Relaxed structures from a DFT study of As on Si's site at the 90° Shockley partial in Si (Fd-3m)

They can include metastable forms and reference structures, such as a clean host or a free molecule. Learned potentials proposed many of the starting structures, and made any amorphous part.

The defect in the dipole's cell (AsSi575, charge +1), relaxed in r2SCAN:
576
Lattice="18.8602 -18.9094 0.0129 21.0645 18.9094 -0.0214 0 0 15.3992" pbc="T T T"
Si 19.64 -16.153 0.017
Si 21.827 -15.35 0.021
Si 15.067 -13 0.013
Si 21.742 -12.991 0.009
Si 17.288 -12.207 0.011
Si 23.926 -12.164 0.013
Si 10.549 -9.865 0.018
Si 17.257 -9.844 0.004
Si 23.9 -9.824 0.003
Si 19.525 -6.684 0.003
Si 26.13 -6.698 -0.001
Si 8.257 -5.883 0.01
Si 21.752 -5.895 0.003
Si 28.343 -5.931 0.023
Si 28.386 -3.586 0.031
Si 15.167 -3.527 0.005
Si 21.856 -3.536 0.007
Si 3.679 -2.759 0.02
Si 17.442 -2.757 0.004
Si 24.091 -2.75 0
Si 17.741 -0.406 0.015
Si 1.081 0.393 0.029
Si 19.979 0.399 -0.005
Si 20.261 2.749 0.006
Si 34.014 2.704 0.014
Si 7.341 2.789 0.001
Si 13.745 2.895 0.016
Si 29.333 3.431 0.046
Si 22.511 3.544 0.006
Si 36.223 3.545 0.004
Si 15.954 3.605 0.007
Si 29.361 5.829 0.022
Si 16.016 5.94 0.009
Si 22.618 5.903 0.004
Si 31.608 6.643 -0.001
Si 18.227 6.71 0.003
Si 24.862 6.678 0.007
Si 24.892 9.045 0.004
Si 11.644 9.061 -0.01
Si 18.248 9.057 0.005
Si 13.85 9.825 0.025
Si 20.456 9.849 -0.001
Si 27.128 9.828 0.015
Si 20.421 12.204 -0.004
Si 27.102 12.204 0.002
Si 16.021 12.941 -0.011
Si 22.63 12.994 -0.005
Si 22.535 15.353 -0.007
Si 18.104 16.133 -0.011
Si 3.347 -0.4 0.081
Si 7.629 0.426 0.071
Si 13.827 12.158 0.058
Si 30.599 -2.854 0.157
Si 13.349 0.613 0.263
Si 31.136 -0.61 0.661
Si 11.135 0.616 1.254
Si 33.34 -0.606 1.662
Si 11.717 -3.422 1.806
Si 10.579 2.867 1.76
Si 16.322 -16.149 1.941
Si 18.524 -15.353 1.944
Si 18.418 -12.997 1.93
Si 25.029 -12.963 1.921
Si 13.894 -12.257 1.936
Si 20.627 -12.218 1.942
Si 13.887 -9.866 1.933
Si 20.63 -9.862 1.879
Si 27.19 -9.821 1.906
Si 16.128 -9.053 1.922
Si 29.408 -9.095 1.926
Si 9.43 -9.041 1.943
Si 22.825 -9.032 1.94
Si 29.402 -6.776 1.933
Si 16.156 -6.679 1.941
Si 22.841 -6.684 1.924
Si 9.433 -6.636 1.93
Si 18.403 -5.905 1.919
Si 25.058 -5.905 1.926
Si 11.683 -5.821 1.868
Si 25.143 -3.554 1.927
Si 4.833 -3.535 1.949
Si 18.521 -3.536 1.944
Si 33.749 -2.896 1.929
Si 14.054 -2.698 1.908
Si 20.773 -2.748 1.928
Si 21.048 -0.396 1.913
Si 27.613 -0.427 1.884
Si 23.321 0.392 1.863
Si 37.708 0.4 1.915
Si 23.622 2.741 1.919
Si 4.077 2.758 1.933
Si 16.968 2.757 1.937
Si 32.732 3.384 1.931
Si 19.194 3.547 1.933
Si 25.916 3.49 1.916
Si 6.228 3.604 1.905
Si 12.713 3.73 1.921
Si 32.717 5.799 1.921
Si 19.298 5.902 1.929
Si 25.988 5.867 1.921
Si 12.736 6.037 1.931
Si 14.951 6.739 1.935
Si 21.522 6.698 1.928
Si 8.346 6.766 1.862
Si 28.266 9.028 1.938
Si 14.954 9.066 1.946
Si 21.555 9.057 1.927
Si 17.153 9.848 1.93
Si 23.78 9.845 1.926
Si 17.117 12.19 1.928
Si 23.754 12.21 1.924
Si 19.309 12.988 1.923
Si 25.978 13.008 1.927
Si 19.21 15.338 1.915
Si 21.396 16.141 1.916
Si 21.08 18.5 1.926
Si 31.595 -6.011 2.021
Si 27.36 -2.784 1.958
Si 7.056 -2.707 1.956
Si 14.53 -0.371 2.01
Si 4.479 0.411 2.001
Si 16.748 0.402 1.961
Si 30.383 2.646 2.032
Si 28.25 6.629 1.96
Si 31.575 -3.686 2.09
Si 6.792 -0.34 2.107
Si 29.81 0.339 2.323
Si 11.234 -0.341 3.462
Si 34.252 0.336 3.678
Si 9.47 3.682 3.695
Si 26.098 -9.068 3.839
Si 12.772 -9.029 3.847
Si 12.786 -6.63 3.825
Si 24.08 -2.758 3.848
Si 10.657 -2.648 3.754
Si 24.295 -0.402 3.824
Si 36.564 -0.418 3.785
Si 1.102 0.4 3.846
Si 26.514 0.37 3.776
Si 33.985 2.704 3.829
Si 13.686 2.783 3.828
Si 22.525 3.541 3.845
Si 36.211 3.529 3.836
Si 22.629 5.905 3.848
Si 9.453 6.006 3.764
Si 24.876 6.683 3.844
Si 24.91 9.059 3.846
Si 20.412 12.194 3.848
Si 27.145 12.252 3.847
Si 22.619 12.984 3.846
Si 22.518 15.34 3.841
Si 18.108 16.144 3.838
Si 19.647 -16.15 3.869
Si 21.833 -15.351 3.87
Si 15.057 -13.011 3.859
Si 21.745 -13 3.862
Si 17.293 -12.235 3.861
Si 23.934 -12.2 3.857
Si 10.544 -9.872 3.863
Si 17.202 -9.873 3.859
Si 23.902 -9.858 3.855
As 19.489 -9.06 3.858
Si 26.097 -6.741 3.85
Si 19.521 -6.633 3.857
Si 28.312 -6.039 3.854
Si 15.046 -5.864 3.864
Si 21.767 -5.901 3.856
Si 8.32 -5.803 3.864
Si 28.332 -3.732 3.864
Si 34.816 -3.611 3.88
Si 15.125 -3.487 3.87
Si 21.849 -3.541 3.852
Si 8.309 -3.388 3.854
Si 3.654 -2.768 3.865
Si 17.418 -2.74 3.867
Si 3.334 -0.408 3.87
Si 17.725 -0.39 3.922
Si 13.43 0.426 3.901
Si 19.996 0.398 3.872
Si 26.985 2.698 3.877
Si 20.273 2.75 3.855
Si 7.297 2.891 3.857
Si 15.902 3.554 3.857
Si 29.354 5.82 3.916
Si 15.993 5.906 3.859
Si 31.606 6.633 3.855
Si 18.209 6.688 3.853
Si 11.644 6.773 3.852
Si 18.237 9.039 3.851
Si 11.64 9.092 3.859
Si 13.857 9.816 3.878
Si 20.445 9.838 3.852
Si 27.149 9.859 3.855
Si 13.842 12.138 3.91
Si 16.02 12.956 3.862
Si 30.466 -2.87 4.025
Si 29.323 3.421 3.98
Si 7.703 0.601 4.123
Si 29.908 -0.619 4.531
Si 9.907 0.607 5.124
Si 27.695 -0.614 5.522
Si 10.446 2.851 5.628
Si 11.708 -3.433 5.739
Si 33.413 -0.431 5.713
Si 37.695 0.392 5.704
Si 8.36 6.747 5.714
Si 21.101 18.508 5.743
Si 16.297 -16.158 5.788
Si 18.506 -15.366 5.793
Si 18.408 -13.006 5.798
Si 25.028 -12.948 5.798
Si 13.938 -12.21 5.786
Si 20.619 -12.229 5.783
Si 20.62 -9.873 5.841
Si 13.909 -9.835 5.767
Si 27.197 -9.83 5.761
Si 29.402 -9.065 5.795
Si 9.428 -9.047 5.79
Si 16.145 -9.039 5.799
Si 22.815 -9.05 5.774
Si 16.17 -6.674 5.778
Si 22.823 -6.705 5.79
Si 29.399 -6.743 5.803
Si 9.431 -6.646 5.786
Si 31.603 -6.001 5.844
Si 18.414 -5.904 5.799
Si 25.035 -5.94 5.776
Si 11.677 -5.83 5.764
Si 4.817 -3.553 5.78
Si 25.091 -3.605 5.779
Si 18.535 -3.54 5.776
Si 27.301 -2.896 5.769
Si 33.704 -2.794 5.784
Si 7.026 -2.71 5.771
Si 14.015 -2.693 5.819
Si 20.785 -2.748 5.781
Si 21.066 -0.397 5.79
Si 4.317 0.405 5.822
Si 16.589 0.408 5.845
Si 23.305 0.405 5.772
Si 4.081 2.769 5.784
Si 16.955 2.75 5.784
Si 23.601 2.755 5.78
Si 19.19 3.54 5.777
Si 25.875 3.527 5.781
Si 32.858 3.506 5.787
Si 6.237 3.627 5.801
Si 12.659 3.584 5.755
Si 12.704 5.928 5.763
Si 19.296 5.899 5.777
Si 25.972 5.893 5.78
Si 32.78 5.879 5.775
Si 14.916 6.695 5.785
Si 21.524 6.688 5.774
Si 28.228 6.664 5.81
Si 14.937 9.035 5.8
Si 21.555 9.049 5.774
Si 28.257 9.049 5.787
Si 17.145 9.816 5.777
Si 23.78 9.833 5.772
Si 17.12 12.158 5.773
Si 23.749 12.198 5.768
Si 19.305 12.987 5.771
Si 25.971 12.992 5.77
Si 19.214 15.344 5.766
Si 21.402 16.145 5.767
Si 31.579 -3.679 5.898
Si 6.527 -0.375 5.883
Si 14.266 -0.332 5.947
Si 30.634 2.678 5.888
Si 31.229 0.37 6.176
Si 9.814 -0.373 7.309
Si 26.778 0.332 7.538
Si 10.407 -2.681 7.597
Si 24.455 -0.407 7.64
Si 34.516 0.37 7.602
Si 9.465 3.675 7.587
Si 9.444 5.997 7.642
Si 19.64 -16.153 7.72
Si 21.827 -15.351 7.717
Si 15.067 -13 7.717
Si 21.742 -12.991 7.719
Si 17.288 -12.208 7.722
Si 23.926 -12.164 7.711
Si 10.549 -9.865 7.715
Si 17.257 -9.844 7.721
Si 23.9 -9.823 7.714
Si 12.785 -9.051 7.699
Si 19.474 -9.041 7.725
Si 26.108 -9.037 7.684
Si 12.811 -6.666 7.675
Si 19.525 -6.683 7.72
Si 26.13 -6.698 7.702
Si 8.257 -5.883 7.71
Si 15.065 -5.892 7.71
Si 21.752 -5.895 7.714
Si 28.343 -5.931 7.723
Si 28.386 -3.586 7.731
Si 34.807 -3.633 7.684
Si 8.184 -3.51 7.699
Si 15.167 -3.527 7.704
Si 21.856 -3.536 7.711
Si 3.679 -2.759 7.72
Si 17.442 -2.757 7.705
Si 24.091 -2.75 7.701
Si 17.741 -0.406 7.711
Si 36.724 -0.412 7.663
Si 1.081 0.393 7.73
Si 19.979 0.399 7.695
Si 20.261 2.749 7.706
Si 27.025 2.693 7.667
Si 34.014 2.704 7.714
Si 7.341 2.789 7.702
Si 13.745 2.895 7.716
Si 29.333 3.431 7.746
Si 22.511 3.544 7.706
Si 36.223 3.545 7.706
Si 15.954 3.605 7.707
Si 29.361 5.829 7.721
Si 16.016 5.94 7.709
Si 22.618 5.903 7.704
Si 31.608 6.643 7.7
Si 11.648 6.74 7.683
Si 18.227 6.71 7.703
Si 24.862 6.678 7.707
Si 24.892 9.045 7.703
Si 11.644 9.061 7.691
Si 18.248 9.057 7.705
Si 13.85 9.825 7.725
Si 20.456 9.849 7.699
Si 27.127 9.828 7.714
Si 20.421 12.204 7.696
Si 27.102 12.204 7.701
Si 16.021 12.941 7.689
Si 22.63 12.994 7.695
Si 22.535 15.353 7.693
Si 18.104 16.133 7.689
Si 3.347 -0.4 7.781
Si 7.629 0.426 7.772
Si 13.827 12.158 7.758
Si 30.599 -2.854 7.857
Si 13.349 0.613 7.963
Si 31.136 -0.61 8.361
Si 11.135 0.616 8.954
Si 33.339 -0.607 9.362
Si 11.719 -3.423 9.505
Si 10.579 2.867 9.46
Si 16.322 -16.149 9.642
Si 18.523 -15.349 9.645
Si 18.422 -12.993 9.641
Si 25.026 -12.961 9.624
Si 13.894 -12.256 9.639
Si 20.628 -12.201 9.639
Si 13.89 -9.864 9.631
Si 20.604 -9.846 9.637
Si 27.186 -9.821 9.606
Si 16.127 -9.06 9.644
Si 29.405 -9.096 9.625
Si 9.431 -9.041 9.642
Si 22.808 -9.039 9.636
Si 29.402 -6.776 9.633
Si 16.165 -6.684 9.642
Si 22.839 -6.689 9.635
Si 9.434 -6.637 9.63
Si 18.41 -5.903 9.642
Si 25.054 -5.906 9.626
Si 11.685 -5.822 9.569
Si 25.143 -3.555 9.628
Si 4.833 -3.535 9.649
Si 18.52 -3.54 9.641
Si 33.749 -2.896 9.628
Si 14.056 -2.699 9.608
Si 20.771 -2.748 9.632
Si 21.048 -0.396 9.613
Si 27.613 -0.427 9.584
Si 23.32 0.392 9.563
Si 37.708 0.4 9.615
Si 23.622 2.741 9.618
Si 4.075 2.761 9.634
Si 16.968 2.755 9.636
Si 32.731 3.384 9.631
Si 19.194 3.547 9.633
Si 25.916 3.49 9.615
Si 6.227 3.606 9.605
Si 12.713 3.73 9.621
Si 32.718 5.799 9.621
Si 19.298 5.902 9.629
Si 25.988 5.867 9.621
Si 12.736 6.037 9.631
Si 14.951 6.738 9.635
Si 21.522 6.697 9.628
Si 8.343 6.767 9.562
Si 28.267 9.028 9.637
Si 14.954 9.066 9.646
Si 21.555 9.057 9.627
Si 17.153 9.847 9.63
Si 23.78 9.845 9.626
Si 17.117 12.19 9.627
Si 23.754 12.21 9.624
Si 19.309 12.988 9.622
Si 25.978 13.008 9.627
Si 19.21 15.338 9.615
Si 21.395 16.141 9.616
Si 21.079 18.5 9.626
Si 31.594 -6.011 9.721
Si 27.36 -2.784 9.657
Si 7.056 -2.706 9.656
Si 14.53 -0.372 9.709
Si 4.478 0.413 9.7
Si 16.748 0.4 9.66
Si 30.383 2.645 9.731
Si 28.25 6.629 9.66
Si 31.575 -3.687 9.79
Si 6.791 -0.34 9.807
Si 29.81 0.339 10.023
Si 11.234 -0.342 11.162
Si 34.25 0.335 11.378
Si 9.468 3.683 11.395
Si 26.091 -9.068 11.539
Si 12.773 -9.03 11.546
Si 26.096 -6.742 11.55
Si 12.79 -6.631 11.524
Si 24.078 -2.756 11.548
Si 10.658 -2.648 11.453
Si 24.296 -0.402 11.524
Si 36.563 -0.419 11.484
Si 1.102 0.402 11.546
Si 26.514 0.371 11.475
Si 33.984 2.701 11.528
Si 13.686 2.783 11.527
Si 22.525 3.541 11.544
Si 36.208 3.529 11.536
Si 22.629 5.905 11.547
Si 9.451 6.007 11.464
Si 24.876 6.683 11.543
Si 24.911 9.059 11.545
Si 20.412 12.194 11.548
Si 27.145 12.252 11.547
Si 22.619 12.984 11.546
Si 22.518 15.341 11.54
Si 18.107 16.144 11.538
Si 19.647 -16.149 11.569
Si 21.831 -15.345 11.57
Si 15.062 -13.014 11.558
Si 21.736 -12.994 11.562
Si 17.285 -12.216 11.561
Si 23.927 -12.195 11.557
Si 10.546 -9.872 11.563
Si 17.262 -9.852 11.559
Si 23.893 -9.853 11.555
Si 19.484 -9.058 11.558
Si 19.524 -6.699 11.556
Si 28.31 -6.039 11.554
Si 15.051 -5.867 11.563
Si 21.747 -5.901 11.555
Si 8.321 -5.803 11.564
Si 28.332 -3.732 11.563
Si 34.816 -3.612 11.58
Si 15.127 -3.49 11.569
Si 21.852 -3.546 11.552
Si 8.309 -3.388 11.554
Si 3.654 -2.767 11.564
Si 17.42 -2.74 11.566
Si 3.334 -0.406 11.57
Si 17.725 -0.391 11.621
Si 13.431 0.426 11.601
Si 19.996 0.398 11.572
Si 20.274 2.75 11.554
Si 26.986 2.699 11.576
Si 7.295 2.892 11.556
Si 15.903 3.552 11.557
Si 29.355 5.82 11.615
Si 15.994 5.905 11.559
Si 31.606 6.633 11.554
Si 18.209 6.688 11.552
Si 11.643 6.773 11.552
Si 18.237 9.038 11.55
Si 11.637 9.092 11.559
Si 13.855 9.816 11.578
Si 20.445 9.838 11.552
Si 27.151 9.859 11.555
Si 13.841 12.138 11.61
Si 16.019 12.955 11.562
Si 30.466 -2.87 11.725
Si 29.323 3.421 11.679
Si 7.703 0.602 11.823
Si 29.908 -0.619 12.23
Si 9.907 0.607 12.823
Si 27.695 -0.614 13.222
Si 10.446 2.851 13.327
Si 11.709 -3.433 13.439
Si 33.413 -0.432 13.413
Si 37.695 0.392 13.404
Si 8.358 6.748 13.414
Si 21.1 18.508 13.442
Si 16.297 -16.158 13.486
Si 18.505 -15.361 13.491
Si 18.412 -13.003 13.486
Si 25.025 -12.946 13.494
Si 13.937 -12.208 13.482
Si 20.619 -12.211 13.486
Si 20.593 -9.857 13.482
Si 13.912 -9.833 13.469
Si 27.194 -9.829 13.46
Si 22.797 -9.057 13.478
Si 29.399 -9.065 13.495
Si 9.43 -9.047 13.49
Si 16.145 -9.045 13.476
Si 16.179 -6.679 13.476
Si 22.821 -6.712 13.479
Si 29.398 -6.743 13.502
Si 9.432 -6.646 13.486
Si 31.602 -6.002 13.543
Si 18.422 -5.901 13.476
Si 25.031 -5.941 13.474
Si 11.678 -5.83 13.462
Si 4.817 -3.552 13.48
Si 25.091 -3.606 13.477
Si 18.534 -3.543 13.478
Si 27.301 -2.896 13.468
Si 33.704 -2.794 13.483
Si 7.026 -2.709 13.47
Si 14.016 -2.694 13.517
Si 20.783 -2.748 13.477
Si 21.066 -0.398 13.49
Si 4.317 0.407 13.522
Si 16.59 0.406 13.545
Si 23.305 0.405 13.471
Si 16.956 2.749 13.485
Si 4.079 2.772 13.483
Si 23.601 2.755 13.48
Si 19.19 3.54 13.476
Si 25.875 3.528 13.48
Si 32.857 3.506 13.486
Si 6.236 3.628 13.5
Si 12.659 3.583 13.454
Si 12.704 5.928 13.462
Si 19.296 5.899 13.477
Si 25.972 5.894 13.479
Si 32.781 5.879 13.474
Si 14.916 6.695 13.484
Si 21.524 6.688 13.473
Si 28.228 6.664 13.51
Si 14.937 9.034 13.499
Si 21.555 9.049 13.473
Si 28.258 9.049 13.488
Si 17.144 9.816 13.476
Si 23.781 9.833 13.472
Si 17.12 12.158 13.472
Si 23.75 12.198 13.468
Si 19.305 12.986 13.471
Si 25.971 12.992 13.47
Si 19.214 15.344 13.466
Si 21.402 16.145 13.466
Si 31.579 -3.679 13.597
Si 6.526 -0.374 13.583
Si 14.266 -0.333 13.647
Si 30.634 2.678 13.588
Si 31.229 0.37 13.875
Si 9.814 -0.373 15.008
Si 26.779 0.332 15.237
Si 10.407 -2.681 15.295
Si 24.455 -0.407 15.339
Si 34.516 0.37 15.301
Si 9.465 3.675 15.287
Si 9.444 5.997 15.34
Si 12.785 -9.051 15.396
Si 19.474 -9.041 15.397
Si 26.108 -9.037 15.387
Si 12.811 -6.666 15.374
Si 15.065 -5.892 15.4
Si 34.807 -3.633 15.384
Si 8.184 -3.51 15.398
Si 36.724 -0.412 15.362
Si 27.025 2.693 15.366
Si 11.648 6.74 15.382
